Relaxed structures from a DFT study of gaseous NiBr; name: nickel monobromide

They can include metastable forms and fragments. An ion may have rearranged or come apart. Learned potentials proposed many of the starting structures.

The neutral form of NiBr (1 Br and 1 Ni atoms, doublet), relaxed in ωB97X-D3(BJ):
2
pbc="F F F"
Ni 0.6 0.916 0.163
Br -0.6 -0.916 -0.163

The cation of NiBr (1 Br and 1 Ni atoms, charge +1, triplet), relaxed in ωB97X-D3(BJ):
2
pbc="F F F"
Ni 0.592 0.9 0.143
Br -0.592 -0.9 -0.143

The anion of NiBr (1 Br and 1 Ni atoms, charge -1, triplet), relaxed in ωB97X-D3(BJ):
2
pbc="F F F"
Ni 0.643 0.981 0.174
Br -0.643 -0.981 -0.174
